Relaxed surfaces of Mo4Ga2C3 (P-6m2)

Miller indices refer to the conventional cell with roughly a = 3.0 Å, c = 15.1 Å. A slab's termination, or an adsorbate's site, needn't be the most stable one. Unless it was free, the lattice is the bulk crystal's, which may come from another functional.

A (0001) slab with H2O added as an adsorbate (21 C, 14 Ga, 2 H, 28 Mo and 1 O atoms), relaxed in r2SCAN with the first 35 atoms held:
66
Lattice="-1.4537 7.5534 0 -7.2683 2.5178 0 0 0 27.3617" pbc="T T F"
Ga -2.907 1.679 6.01
Ga -7.268 4.196 6.01
Ga -4.361 4.196 6.01
Ga -1.454 4.196 6.01
Ga -5.815 6.714 6.01
Ga -2.907 6.714 6.01
Ga -7.268 9.232 6.01
Mo 0 0 8.225
Mo -4.361 2.518 8.225
Mo -1.454 2.518 8.225
Mo -5.815 5.036 8.225
Mo -2.907 5.036 8.225
Mo -7.268 7.553 8.225
Mo -4.361 7.553 8.225
C -2.907 1.679 9.584
C -7.268 4.196 9.584
C -4.361 4.196 9.584
C -1.454 4.196 9.584
C -5.815 6.714 9.584
C -2.907 6.714 9.584
C -7.268 9.232 9.584
Mo 0 0 11.016
Mo -4.361 2.518 11.016
Mo -1.454 2.518 11.016
Mo -5.815 5.036 11.016
Mo -2.907 5.036 11.016
Mo -7.268 7.553 11.016
Mo -4.361 7.553 11.016
C -2.907 1.679 12.431
C -7.268 4.196 12.431
C -4.361 4.196 12.431
C -1.454 4.196 12.431
C -5.815 6.714 12.431
C -2.907 6.714 12.431
C -7.268 9.232 12.431
Mo -7.267 2.52 13.846
Mo -4.363 2.518 13.845
Mo -1.458 2.517 13.849
Mo -5.814 5.034 13.844
Mo -2.906 5.039 13.836
Mo -7.267 7.548 13.835
Mo -4.36 7.556 13.848
C -2.931 1.685 15.294
C -7.278 4.205 15.302
C -4.358 4.2 15.266
C -1.454 4.19 15.269
C -5.8 6.71 15.274
C -2.895 6.726 15.275
C -7.267 9.214 15.268
Mo -1.476 2.51 16.636
Mo -2.919 5.044 16.608
Mo -7.257 7.535 16.596
Mo -4.347 7.55 16.632
Mo -7.225 2.508 16.655
Mo -4.431 2.557 16.659
Mo -5.779 5.032 16.665
Ga -7.302 4.219 18.727
Ga -3.115 1.766 18.825
Ga -1.476 4.19 18.75
Ga -5.672 6.676 18.835
Ga -2.774 6.688 18.791
Ga -7.277 8.958 18.944
Ga -4.228 4.352 19.013
O -7.021 4.05 20.803
H -6.112 4.401 20.929
H -6.949 3.087 20.954

A (0001) slab (21 C, 14 Ga and 28 Mo atoms), relaxed in r2SCAN with the first 35 atoms held:
63
Lattice="-1.4537 7.5534 0 -7.2683 2.5178 0 0 0 27.3617" pbc="T T F"
Ga -2.907 1.679 6.01
Ga -7.268 4.196 6.01
Ga -4.361 4.196 6.01
Ga -1.454 4.196 6.01
Ga -5.815 6.714 6.01
Ga -2.907 6.714 6.01
Ga -7.268 9.232 6.01
Mo 0 0 8.225
Mo -4.361 2.518 8.225
Mo -1.454 2.518 8.225
Mo -5.815 5.036 8.225
Mo -2.907 5.036 8.225
Mo -7.268 7.553 8.225
Mo -4.361 7.553 8.225
C -2.907 1.679 9.584
C -7.268 4.196 9.584
C -4.361 4.196 9.584
C -1.454 4.196 9.584
C -5.815 6.714 9.584
C -2.907 6.714 9.584
C -7.268 9.232 9.584
Mo 0 0 11.016
Mo -4.361 2.518 11.016
Mo -1.454 2.518 11.016
Mo -5.815 5.036 11.016
Mo -2.907 5.036 11.016
Mo -7.268 7.553 11.016
Mo -4.361 7.553 11.016
C -2.907 1.679 12.431
C -7.268 4.196 12.431
C -4.361 4.196 12.431
C -1.454 4.196 12.431
C -5.815 6.714 12.431
C -2.907 6.714 12.431
C -7.268 9.232 12.431
Mo -7.265 2.52 13.849
Mo -4.364 2.515 13.845
Mo -5.816 5.037 13.842
Mo -2.907 5.037 13.832
Mo -7.268 7.55 13.841
Mo -4.359 7.558 13.846
Mo -1.456 2.515 13.852
C -2.929 1.686 15.293
C -7.271 4.199 15.303
C -4.363 4.199 15.257
C -1.461 4.189 15.269
C -5.798 6.729 15.269
C -2.898 6.721 15.271
C -7.268 9.205 15.282
Mo -4.428 2.567 16.641
Mo -2.922 5.039 16.594
Mo -5.787 5.065 16.646
Mo -7.264 7.481 16.62
Mo -4.321 7.567 16.64
Mo -8.698 10.061 16.65
Mo -1.472 2.507 16.654
Ga -7.207 4.228 18.797
Ga -1.562 4.181 18.808
Ga -2.834 6.685 18.827
Ga -3.102 1.787 18.851
Ga -4.316 4.324 18.896
Ga -5.662 6.773 18.901
Ga -7.273 8.998 18.855

A (0001) slab with NH3 added as an adsorbate (21 C, 14 Ga, 3 H, 28 Mo and 1 N atoms), relaxed in r2SCAN with the first 35 atoms held:
67
Lattice="-1.4537 7.5534 0 -7.2683 2.5178 0 0 0 27.3617" pbc="T T F"
Ga -2.907 1.679 6.01
Ga -7.268 4.196 6.01
Ga -4.361 4.196 6.01
Ga -1.454 4.196 6.01
Ga -5.815 6.714 6.01
Ga -2.907 6.714 6.01
Ga -7.268 9.232 6.01
Mo 0 0 8.225
Mo -4.361 2.518 8.225
Mo -1.454 2.518 8.225
Mo -5.815 5.036 8.225
Mo -2.907 5.036 8.225
Mo -7.268 7.553 8.225
Mo -4.361 7.553 8.225
C -2.907 1.679 9.584
C -7.268 4.196 9.584
C -4.361 4.196 9.584
C -1.454 4.196 9.584
C -5.815 6.714 9.584
C -2.907 6.714 9.584
C -7.268 9.232 9.584
Mo 0 0 11.016
Mo -4.361 2.518 11.016
Mo -1.454 2.518 11.016
Mo -5.815 5.036 11.016
Mo -2.907 5.036 11.016
Mo -7.268 7.553 11.016
Mo -4.361 7.553 11.016
C -2.907 1.679 12.431
C -7.268 4.196 12.431
C -4.361 4.196 12.431
C -1.454 4.196 12.431
C -5.815 6.714 12.431
C -2.907 6.714 12.431
C -7.268 9.232 12.431
Mo -7.266 2.517 13.848
Mo -4.367 2.517 13.843
Mo -1.455 2.516 13.847
Mo -5.816 5.038 13.847
Mo -2.907 5.036 13.829
Mo -7.265 7.549 13.843
Mo -4.358 7.559 13.843
C -2.929 1.693 15.282
C -7.268 4.196 15.313
C -4.372 4.199 15.265
C -1.451 4.186 15.265
C -5.791 6.726 15.282
C -2.9 6.721 15.266
C -7.27 9.206 15.283
Mo -4.407 2.545 16.635
Mo -2.907 5.034 16.575
Mo -7.268 7.497 16.634
Mo -4.314 7.582 16.635
Mo -1.485 2.511 16.658
Mo -5.806 5.066 16.657
Mo -8.701 10.049 16.658
Ga -7.267 4.2 18.727
Ga -1.595 4.156 18.803
Ga -4.331 4.337 18.801
Ga -2.806 6.614 18.8
Ga -3.128 1.851 18.911
Ga -5.555 6.824 18.91
Ga -7.307 8.955 18.903
N -7.269 4.204 20.808
H -0.961 1.672 21.15
H -6.805 5.045 21.147
H -6.776 3.384 21.156
